Relaxed point defects in BAs (F-43m)

Each is one defect in a periodic cell, named by the atoms that it adds and removes. Nearby atoms may have rearranged, and its site needn't be the most stable one. Unless it was free, the lattice is the bulk crystal's, which may come from another functional.

One As vacancy (As26B27, charge -1, atomic moments summing to 1 μB), loosely relaxed in r2SCAN:
53
Lattice="-7.1756 0 7.1756 0 7.1756 7.1756 -7.1756 7.1756 0" pbc="T T T"
B -4.781 2.391 2.39
B -7.171 4.794 2.388
B -9.555 7.176 2.387
B -0.062 2.457 2.451
B -4.718 7.107 2.452
As -3.583 3.59 3.581
As -5.97 5.992 3.569
As -8.354 8.376 3.567
B -4.793 4.784 4.778
B -7.174 7.174 4.778
B -9.562 9.556 4.776
As -5.98 3.57 5.982
As -8.37 5.978 5.974
As -3.587 5.978 5.973
As -10.779 8.366 5.982
As -5.978 8.37 5.972
As -8.37 10.762 5.972
B -4.784 2.388 7.116
B -9.559 2.392 7.175
B -11.958 4.79 7.175
B -7.174 4.775 7.175
B -9.573 7.173 7.175
B -4.781 7.174 7.174
B -7.175 9.566 7.174
B -9.566 11.958 7.175
As -8.357 3.574 8.375
As -10.774 5.99 8.375
As -5.978 5.974 8.364
As -8.375 8.37 8.364
As -3.582 8.371 8.365
As -10.81 10.712 8.364
As -5.978 10.766 8.364
As -8.32 13.203 8.364
B -9.565 4.782 9.545
B -7.175 7.173 9.565
B -9.577 9.563 9.563
B -11.961 11.946 9.563
As -10.777 8.364 10.743
As -13.162 10.748 10.744
As -8.373 10.766 10.745
As -10.758 13.15 10.745
As -8.373 5.975 10.756
As -5.978 8.37 10.758
B -9.569 7.183 11.952
B -11.958 9.566 11.953
B -7.18 9.572 11.951
B -14.339 11.956 11.953
B -9.566 11.958 11.955
B -11.952 14.343 11.95
As -10.762 10.763 13.149
As -8.353 8.375 13.158
As -13.151 13.17 13.157
B -7.171 7.177 14.291

One As vacancy (As26B27, charge -2, atomic moments summing to 0.5 μB), loosely relaxed in r2SCAN:
53
Lattice="-7.1756 0 7.1756 0 7.1756 7.1756 -7.1756 7.1756 0" pbc="T T T"
B -4.776 2.393 2.392
B -7.168 4.803 2.393
B -9.543 7.181 2.389
B -4.785 7.165 2.441
B -7.172 9.577 2.441
As -3.576 3.593 3.581
As -5.957 6.01 3.57
As -8.326 8.385 3.56
B -9.566 4.782 4.785
B -4.8 4.79 4.771
B -7.178 7.169 4.789
B -9.551 9.547 4.769
As -5.985 3.567 5.973
As -8.372 5.977 5.986
As -3.589 5.98 5.966
As -10.784 8.363 5.977
As -5.978 8.37 5.977
As -8.367 10.76 5.967
B -4.819 2.358 7.102
B -9.543 2.394 7.182
B -11.956 4.802 7.183
B -7.176 4.762 7.182
B -2.391 4.782 7.173
B -9.59 7.17 7.183
B -4.78 7.174 7.178
B -7.176 9.566 7.179
As -8.326 3.545 8.405
As -10.807 6.021 8.408
As -5.979 5.97 8.367
As -8.382 8.369 8.366
As -3.575 8.371 8.365
As -10.826 10.7 8.358
As -5.978 10.77 8.368
As -8.305 13.215 8.358
B -9.566 4.782 9.528
B -7.18 7.171 9.567
B -9.589 9.558 9.566
B -11.964 11.937 9.568
As -10.805 8.353 10.737
As -13.173 10.73 10.746
As -8.379 10.769 10.74
As -10.753 13.147 10.739
As -8.38 5.971 10.757
As -5.978 8.37 10.752
B -9.58 7.193 11.946
B -7.184 9.574 11.943
B -14.332 11.95 11.947
B -11.948 14.342 11.943
B -11.953 9.571 11.965
As -13.147 13.173 13.149
As -8.346 8.377 13.153
As -10.76 10.764 13.161
B -7.137 7.207 14.278

One B vacancy (As27B26, charge -3), loosely relaxed in r2SCAN:
53
Lattice="-7.1756 0 7.1756 0 7.1756 7.1756 -7.1756 7.1756 0" pbc="T T T"
As -3.591 3.586 3.576
As -5.99 5.985 3.559
As -8.367 8.363 3.559
B -4.797 4.79 4.779
B -7.178 7.174 4.782
B -9.561 9.558 4.779
As -5.98 3.572 5.973
As -8.376 5.975 5.976
As -3.581 5.974 5.974
As -10.776 8.373 5.973
As -5.98 8.373 5.976
As -8.378 10.775 5.974
B -7.175 4.775 7.177
B -9.574 7.177 7.177
B -4.782 7.171 7.178
B -11.957 9.569 7.212
B -7.181 9.573 7.177
B -9.576 11.954 7.213
As -13.193 8.329 8.3
As -8.341 13.195 8.3
As -8.368 3.564 8.361
As -10.785 5.983 8.362
As -5.98 5.975 8.372
As -8.376 8.373 8.372
As -3.573 8.365 8.363
As -10.766 10.761 8.367
As -5.989 10.785 8.361
B -9.565 4.785 9.552
B -11.969 7.218 9.562
B -7.179 7.173 9.577
B -14.308 9.555 9.558
B -9.573 9.569 9.584
B -4.793 9.563 9.552
B -11.959 11.954 9.584
B -7.225 11.97 9.558
B -9.564 14.307 9.562
As -8.377 5.975 10.771
As -10.76 8.358 10.772
As -5.981 8.373 10.77
As -13.172 10.768 10.771
As -8.361 10.756 10.771
As -10.773 13.166 10.772
B -9.559 7.205 11.978
B -11.955 9.574 11.962
B -7.213 9.55 11.979
B -14.321 11.972 11.979
B -9.577 11.95 11.962
B -11.975 14.319 11.978
As -8.285 8.274 13.224
As -10.766 10.762 13.171
As -13.25 13.25 13.223
B -9.546 9.539 14.306
B -11.988 11.985 14.305

One B vacancy (As27B26, charge -2, atomic moments summing to 0.7 μB), loosely relaxed in r2SCAN:
53
Lattice="-7.1756 0 7.1756 0 7.1756 7.1756 -7.1756 7.1756 0" pbc="T T T"
As -3.591 3.586 3.58
As -5.982 5.977 3.583
As -8.375 8.371 3.583
B -4.788 4.782 4.789
B -7.178 7.174 4.786
B -9.57 9.565 4.789
As -5.991 3.574 5.97
As -8.377 5.975 5.977
As -3.579 5.986 5.971
As -10.778 8.361 5.971
As -5.979 8.373 5.977
As -8.367 10.774 5.97
B -4.806 2.371 7.177
B -7.178 4.776 7.178
B -2.375 4.801 7.177
B -9.576 7.174 7.178
B -4.781 7.174 7.178
B -7.179 9.572 7.177
As -8.377 3.57 8.359
As -10.783 5.975 8.359
As -5.981 5.978 8.369
As -13.198 8.332 8.369
As -8.374 8.371 8.369
As -3.575 8.373 8.36
As -10.766 10.762 8.37
As -5.981 10.778 8.359
As -8.335 13.192 8.369
B -9.568 4.784 9.555
B -11.967 7.192 9.568
B -7.178 7.174 9.572
B -14.334 9.563 9.569
B -9.572 9.567 9.571
B -4.79 9.564 9.555
B -11.961 11.956 9.572
B -7.199 11.961 9.569
B -9.566 14.332 9.569
As -8.376 5.976 10.766
As -10.76 8.365 10.768
As -5.981 8.372 10.766
As -13.164 10.768 10.768
As -8.37 10.757 10.767
As -10.773 13.159 10.768
B -9.559 7.204 11.963
B -11.957 9.572 11.958
B -7.212 9.554 11.963
B -14.322 11.97 11.964
B -9.577 11.952 11.958
B -11.975 14.319 11.964
As -8.297 8.294 13.212
As -10.766 10.762 13.164
As -13.237 13.229 13.212
B -9.552 9.547 14.299
B -11.982 11.976 14.299

One interstitial As atom (As28B27, charge +1), loosely relaxed in r2SCAN:
55
Lattice="-7.1756 0 7.1756 0 7.1756 7.1756 -7.1756 7.1756 0" pbc="T T T"
As -6.752 7.61 1.556
B -2.393 4.783 2.395
B -0.083 2.466 2.456
B -4.706 7.095 2.456
As -3.592 3.583 3.575
As -5.987 5.929 3.61
As -8.424 8.365 3.614
B -2.398 2.389 4.774
B -4.785 4.781 4.774
B -7.177 7.174 4.788
B -4.784 9.567 4.787
As -5.987 3.609 5.944
As -3.602 5.993 5.939
As -10.741 8.363 5.942
As -8.359 10.748 5.939
As -8.372 5.978 5.971
As -5.98 8.371 5.968
B -4.614 2.556 6.985
B -0.168 7.012 6.986
B -2.391 4.785 7.068
B -7.169 4.786 7.17
B -9.564 7.182 7.169
B -4.786 7.177 7.16
B -7.175 9.565 7.16
B -2.397 9.56 7.168
B -4.792 11.956 7.169
As -8.38 3.594 8.342
As -10.756 5.971 8.342
As -10.646 10.882 8.31
As -8.486 13.039 8.311
As -5.978 5.989 8.354
As -8.362 8.373 8.354
As -3.598 8.369 8.354
As -5.982 10.753 8.354
As -12.378 9.137 8.731
B -4.769 4.815 9.55
B -7.192 11.926 9.55
B -7.175 7.176 9.561
B -2.425 7.159 9.551
B -9.535 9.583 9.551
B -4.786 9.565 9.56
As -8.369 5.982 10.751
As -10.714 8.377 10.788
As -5.981 8.371 10.75
As -13.15 10.81 10.784
As -8.365 10.756 10.762
As -10.771 13.161 10.762
B -7.176 4.784 11.948
B -9.564 7.177 11.949
B -4.795 7.184 11.957
B -7.166 9.557 11.958
B -9.568 11.959 11.954
As -8.396 8.378 13.117
As -10.764 10.763 13.147
As -13.15 13.132 13.119

One interstitial As atom (As28B27, charge -1), loosely relaxed in r2SCAN:
55
Lattice="-7.1756 0 7.1756 0 7.1756 7.1756 -7.1756 7.1756 0" pbc="T T T"
B -0.148 2.304 2.253
B -4.747 2.388 2.38
B -7.128 4.786 2.378
As -8.426 8.296 3.543
As -3.563 3.588 3.575
As -5.944 5.987 3.575
As -6.902 10.276 3.946
B -7.128 2.38 4.782
B -9.459 4.804 4.793
B -4.75 4.791 4.782
B -7.128 7.201 4.759
B -9.587 9.546 4.793
B -0.243 4.831 4.86
As -5.912 8.442 5.914
As -5.94 3.586 5.973
As -8.283 6.002 5.974
As -3.566 5.994 5.98
As -10.765 8.35 5.974
As -8.474 10.784 6.071
B -9.471 2.376 7.217
B -11.902 4.758 7.161
B -7.117 4.785 7.181
B -14.27 7.141 7.162
B -9.525 7.175 7.164
B -4.777 7.205 7.163
B -11.934 9.564 7.181
B -7.142 9.588 7.161
B -9.577 11.97 7.214
As -8.348 3.603 8.335
As -10.745 5.986 8.349
As -8.303 8.362 8.347
As -10.7 10.745 8.333
As -8.325 13.152 8.347
As -5.912 5.97 8.369
As -13.137 8.377 8.369
As -3.55 8.372 8.35
As -5.937 10.762 8.356
B -11.723 12.044 9.426
B -9.548 4.793 9.548
B -2.349 7.174 9.515
B -9.5 9.554 9.546
B -11.923 7.191 9.572
B -7.125 7.156 9.571
As -8.376 6.007 10.744
As -10.667 8.335 10.742
As -8.311 10.76 10.748
As -10.623 13.228 10.72
As -5.933 8.361 10.751
As -12.139 11.245 11.119
B -11.92 14.325 11.934
B -9.523 7.171 11.957
B -11.622 9.515 12.033
As -13.132 13.08 13.091
As -8.309 8.351 13.157
As -10.57 10.74 13.247

One interstitial As atom (As28B27, charge -3), loosely relaxed in r2SCAN:
55
Lattice="-7.1756 0 7.1756 0 7.1756 7.1756 -7.1756 7.1756 0" pbc="T T T"
B -2.339 2.297 0.149
B -4.87 4.857 0.252
B -2.368 0.069 2.304
B -0.041 2.335 2.375
B -2.39 4.795 2.427
B -4.817 7.196 2.429
As -3.601 3.581 3.585
As -6.012 5.991 3.572
As -8.376 8.35 3.562
B -4.933 9.426 4.586
B -4.808 4.786 4.778
B -7.202 7.161 4.816
B -2.417 7.195 4.786
B -9.571 9.554 4.779
B -7.168 11.921 4.77
As -8.435 5.937 5.933
As -5.99 8.379 5.944
As -6.005 3.58 5.96
As -3.598 5.985 5.959
As -10.777 8.364 5.962
As -8.38 10.761 5.961
As -10.365 3.977 6.821
B -4.798 2.39 7.167
B -7.218 4.752 7.165
B -2.405 4.783 7.17
B -9.609 7.153 7.177
B -4.798 7.18 7.161
B -7.179 9.573 7.171
As -6.001 5.961 8.319
As -13.178 8.347 8.336
As -8.389 8.364 8.333
As -10.781 10.753 8.332
As -8.354 13.176 8.312
As -8.331 3.533 8.425
As -3.602 8.359 8.35
As -6.026 10.759 8.393
As -10.809 6.067 8.471
B -4.801 4.765 9.544
B -7.166 11.967 9.533
B -7.187 7.163 9.552
B -9.589 9.558 9.55
B -4.805 9.557 9.573
As -13.279 10.691 10.64
As -8.333 10.777 10.638
As -10.737 13.295 10.566
As -10.8 8.345 10.715
As -8.37 5.981 10.775
As -5.996 8.363 10.758
B -9.408 12.154 11.576
B -7.212 9.588 11.942
B -11.935 14.337 11.929
As -11.104 11.107 11.986
As -8.399 8.399 13.141
As -13.069 13.068 13.111
B -7.153 7.141 14.287

One interstitial As atom (As28B27, charge -2, atomic moments summing to 0.4 μB), loosely relaxed in r2SCAN:
55
Lattice="-7.1756 0 7.1756 0 7.1756 7.1756 -7.1756 7.1756 0" pbc="T T T"
B -2.338 2.3 0.135
B -4.877 4.872 0.274
B -2.37 0.067 2.312
B -0.04 2.337 2.369
B -2.389 4.793 2.428
B -4.813 7.206 2.431
As -3.6 3.582 3.581
As -6.004 5.989 3.577
As -8.379 8.358 3.564
B -4.91 9.426 4.575
B -2.398 2.382 4.776
B -4.802 4.785 4.776
B -7.198 7.165 4.805
B -7.172 11.925 4.769
As -8.431 5.93 5.929
As -5.985 8.378 5.937
As -6 3.582 5.954
As -3.596 5.984 5.957
As -10.774 8.365 5.959
As -8.378 10.761 5.958
As -10.36 3.998 6.853
B -4.801 2.387 7.16
B -7.21 4.756 7.158
B -2.4 4.786 7.163
B -9.604 7.153 7.169
B -4.795 7.182 7.152
B -7.175 9.572 7.161
As -6.003 5.97 8.308
As -13.175 8.352 8.339
As -8.381 8.356 8.321
As -3.606 8.357 8.348
As -10.78 10.758 8.332
As -8.359 13.174 8.318
As -8.326 3.54 8.424
As -6.027 10.755 8.399
As -10.807 6.076 8.483
B -4.81 4.782 9.519
B -7.182 7.165 9.548
B -9.576 9.552 9.527
B -7.172 11.964 9.537
B -4.802 9.555 9.569
As -13.275 10.705 10.635
As -8.333 10.759 10.643
As -10.743 13.279 10.583
As -10.78 8.345 10.713
As -8.365 5.981 10.771
As -5.99 8.358 10.756
B -9.456 12.071 11.604
B -7.203 9.578 11.936
B -11.937 14.337 11.932
B -9.583 7.19 11.955
As -11.173 11.122 12.045
As -8.397 8.394 13.139
As -13.083 13.079 13.127
B -7.155 7.151 14.293

One interstitial B atom (As27B28, charge +2, atomic moments summing to 0.6 μB), loosely relaxed in r2SCAN:
55
Lattice="-7.1756 0 7.1756 0 7.1756 7.1756 -7.1756 7.1756 0" pbc="T T T"
B -0.031 0.033 0.039
B -2.36 2.362 0.038
B -2.378 0.014 2.387
B -4.76 2.408 2.385
B -0.026 2.367 2.362
B -7.16 4.806 2.385
As -3.58 3.602 3.579
As -5.967 5.988 3.579
As -8.367 8.376 3.585
B -4.737 0.063 4.742
B -9.504 4.832 4.74
B -7.159 2.41 4.772
B -2.38 2.411 4.768
B -4.771 4.797 4.777
B -7.157 7.188 4.769
B -4.834 9.64 4.82
B -7.107 11.911 4.818
B -5.574 11.161 5.67
As -5.967 3.602 5.961
As -8.341 6.003 5.963
As -3.579 5.988 5.968
As -10.74 8.404 5.963
As -5.994 8.366 5.991
As -8.376 10.751 5.989
B -4.822 11.919 7.121
B -4.773 2.411 7.158
B -7.159 4.795 7.158
B -2.382 4.802 7.165
B -9.564 7.181 7.151
B -4.765 7.185 7.165
B -7.194 9.55 7.194
As -10.747 5.995 8.349
As -5.973 6 8.344
As -10.743 10.772 8.343
As -8.358 3.61 8.355
As -13.133 8.387 8.356
As -8.386 8.359 8.374
As -3.586 8.371 8.369
As -6.001 10.742 8.386
As -8.373 13.157 8.37
B -4.746 4.82 9.519
B -9.559 4.78 9.56
B -11.964 7.184 9.561
B -7.158 7.184 9.559
B -9.561 9.587 9.56
As -13.14 10.779 10.616
As -8.349 5.993 10.746
As -10.752 8.396 10.748
As -5.972 8.401 10.734
As -8.344 10.772 10.734
As -10.747 13.173 10.743
B -9.56 7.183 11.965
As -8.36 8.385 13.127
As -10.599 10.787 13.129
As -13.134 13.319 13.131

As in place of one B atom (As28B26, charge +2), relaxed in r2SCAN:
54
Lattice="-7.1756 0 7.1756 0 7.1756 7.1756 -7.1756 7.1756 0" pbc="T T T"
B -2.422 2.426 0.038
B -4.753 4.753 0.038
B -2.414 0.03 2.422
B -4.779 2.395 2.408
B -0.031 2.418 2.422
B -7.143 4.76 2.422
B -2.395 4.783 2.408
B -4.76 7.148 2.422
As -3.587 3.589 3.593
As -5.978 5.98 3.603
As -8.372 8.373 3.603
B -4.751 0.017 4.756
B -7.156 2.427 4.757
B -2.397 2.397 4.792
B -9.56 4.793 4.788
B -4.777 4.781 4.792
B -0.019 4.752 4.757
B -7.175 7.177 4.793
B -2.423 7.161 4.756
B -4.79 9.561 4.788
As -5.982 3.6 5.984
As -8.369 5.983 5.979
As -3.595 5.984 5.984
As -10.755 8.369 5.984
As -5.981 8.37 5.979
As -8.368 10.753 5.984
B -4.759 2.419 7.166
B -7.176 4.792 7.179
B -2.415 4.758 7.166
B -9.562 7.175 7.179
B -4.788 7.178 7.179
B -7.173 9.562 7.179
As -8.371 3.606 8.371
As -10.749 5.982 8.371
As -5.981 5.984 8.366
As -8.369 8.37 8.366
As -3.601 8.371 8.371
As -5.979 10.748 8.371
As -10.763 10.764 8.367
As -13.024 8.509 8.518
As -8.501 13.02 8.518
B -4.786 4.789 9.56
B -7.175 7.177 9.564
B -9.564 9.564 9.56
As -8.366 5.986 10.753
As -10.768 8.377 10.753
As -5.984 8.367 10.753
As -13.148 10.76 10.753
As -8.377 10.769 10.753
As -10.758 13.151 10.753
As -8.539 8.545 12.999
As -12.987 12.985 12.999
As -10.763 10.764 13.14
As -7.175 7.177 14.311

As in place of one B atom (As28B26, charge +1, atomic moments summing to 0.5 μB), loosely relaxed in r2SCAN:
54
Lattice="-7.1756 0 7.1756 0 7.1756 7.1756 -7.1756 7.1756 0" pbc="T T T"
B -2.413 2.416 0.03
B -4.761 4.762 0.03
As -7.175 7.177 0.013
B -2.417 0.012 2.42
B -4.782 2.393 2.398
B -0.013 2.418 2.418
B -7.161 4.76 2.417
B -2.391 4.785 2.398
B -4.757 7.166 2.419
As -3.587 3.589 3.586
As -5.981 5.984 3.581
As -8.369 8.37 3.581
B -4.759 0.014 4.762
B -7.16 2.419 4.763
B -2.391 2.392 4.784
B -9.562 4.79 4.79
B -4.783 4.786 4.784
B -0.014 4.76 4.764
B -7.175 7.177 4.784
B -2.416 7.165 4.763
B -4.788 9.563 4.79
As -5.976 3.595 5.979
As -8.369 5.983 5.977
As -3.591 5.978 5.978
As -10.759 8.375 5.978
As -5.981 8.37 5.977
As -8.374 10.759 5.979
B -4.75 2.428 7.171
B -7.173 4.788 7.176
B -2.424 4.75 7.171
B -9.565 7.178 7.176
B -4.785 7.175 7.176
B -7.177 9.565 7.176
As -8.367 3.595 8.37
As -10.758 5.985 8.37
As -5.979 5.981 8.366
As -8.371 8.372 8.366
As -3.592 8.368 8.37
As -10.763 10.764 8.366
As -5.983 10.758 8.37
As -12.973 8.555 8.518
As -8.553 12.974 8.519
B -4.786 4.787 9.567
B -7.175 7.177 9.564
B -9.564 9.566 9.567
As -8.369 5.983 10.755
As -10.764 8.37 10.761
As -5.981 8.37 10.755
As -13.157 10.764 10.761
As -8.369 10.765 10.76
As -10.762 13.159 10.76
As -8.518 8.521 13.004
As -13.007 13.009 13.005
As -10.763 10.764 13.152

B in place of one As atom (As63B65, charge -2), relaxed in r2SCAN:
128
Lattice="-9.5674 0 9.5674 0 9.5674 9.5674 -9.5674 9.5674 0" pbc="T T T"
B -4.778 2.389 2.391
B -7.178 4.788 2.39
B -9.573 7.185 2.398
B -11.947 9.561 2.4
As -8.364 8.418 3.543
As -10.722 10.775 3.548
As -3.582 3.59 3.589
As -5.983 5.991 3.587
B -7.177 2.388 4.79
B -9.569 4.782 4.787
B -4.786 4.785 4.783
B -7.189 7.194 4.766
B -14.348 9.564 4.786
B -9.574 9.56 4.77
B -11.943 11.949 4.769
As -5.981 3.59 5.987
As -8.367 5.981 5.981
As -3.589 5.985 5.981
As -10.76 8.375 5.977
As -5.984 8.377 5.973
As -13.156 10.77 5.982
As -8.374 10.765 5.964
As -10.763 13.156 5.976
B -9.569 2.394 7.193
B -11.958 4.779 7.178
B -7.185 4.767 7.194
B -9.57 7.17 7.174
B -4.785 7.18 7.178
B -16.735 9.56 7.188
B -11.961 9.562 7.173
B -7.181 9.57 7.17
B -14.367 11.95 7.194
B -9.566 11.955 7.171
B -11.957 14.353 7.179
As -8.358 3.546 8.417
As -10.758 5.974 8.378
As -5.981 5.978 8.375
As -13.158 8.374 8.375
As -8.371 8.37 8.371
As -3.581 8.378 8.377
As -15.589 10.773 8.415
As -10.766 10.766 8.371
As -5.979 10.763 8.371
As -13.16 13.157 8.375
As -8.374 13.157 8.371
As -10.76 15.558 8.377
B -11.943 2.394 9.567
B -14.347 4.783 9.566
B -9.571 4.765 9.566
B -16.736 7.185 9.562
B -11.961 7.17 9.565
B -7.18 7.169 9.572
B -14.364 9.56 9.561
B -9.569 9.564 9.566
B -4.779 9.57 9.573
B -11.965 11.955 9.57
B -7.175 11.958 9.567
B -14.368 14.334 9.578
B -9.564 14.355 9.571
B -11.94 16.762 9.582
B -18.979 9.714 9.722
B -16.885 11.808 9.711
As -10.721 3.547 10.779
As -13.156 5.982 10.77
As -8.373 5.965 10.765
As -15.591 8.417 10.771
As -10.766 8.371 10.766
As -5.978 8.371 10.764
B -17.941 10.779 10.762
As -13.171 10.764 10.763
As -8.372 10.764 10.764
As -3.573 10.765 10.766
As -15.591 13.112 10.753
As -10.765 13.158 10.763
As -5.979 13.157 10.766
As -13.154 15.549 10.761
As -8.371 15.564 10.764
As -10.717 17.987 10.759
B -16.893 9.712 11.807
B -18.996 11.814 11.821
B -14.369 7.194 11.948
B -11.944 4.769 11.951
B -9.565 7.169 11.958
B -11.965 9.569 11.956
B -7.175 9.564 11.961
B -14.366 11.961 11.962
B -9.568 11.958 11.961
B -16.74 14.334 11.964
B -11.962 14.35 11.962
B -14.349 16.738 11.963
As -15.594 10.754 13.109
As -17.952 13.114 13.114
As -10.763 5.977 13.157
As -13.164 8.377 13.154
As -8.373 8.371 13.159
As -10.765 10.763 13.158
As -5.979 10.766 13.158
As -13.16 13.151 13.153
As -8.369 13.157 13.157
As -15.551 15.542 13.152
As -10.761 15.549 13.154
As -13.152 17.941 13.154
B -14.371 9.581 14.333
B -16.74 11.962 14.336
B -19.125 14.334 14.337
B -11.958 7.18 14.351
B -9.564 9.57 14.357
B -11.962 11.96 14.354
B -14.352 14.347 14.351
B -16.74 16.737 14.354
B -11.959 16.739 14.352
As -13.155 10.76 15.549
As -15.552 13.15 15.544
As -13.155 15.544 15.548
As -10.76 8.378 15.557
As -8.37 10.764 15.564
As -10.759 13.15 15.554
As -17.944 15.55 15.55
As -15.549 17.941 15.55
B -14.349 11.96 16.742
B -16.741 14.35 16.74
B -14.351 16.739 16.743
B -11.94 9.581 16.764
B -19.122 16.762 16.764
As -13.15 13.15 17.945
As -15.549 15.548 17.942
As -10.716 10.754 17.989
As -17.944 17.986 17.986
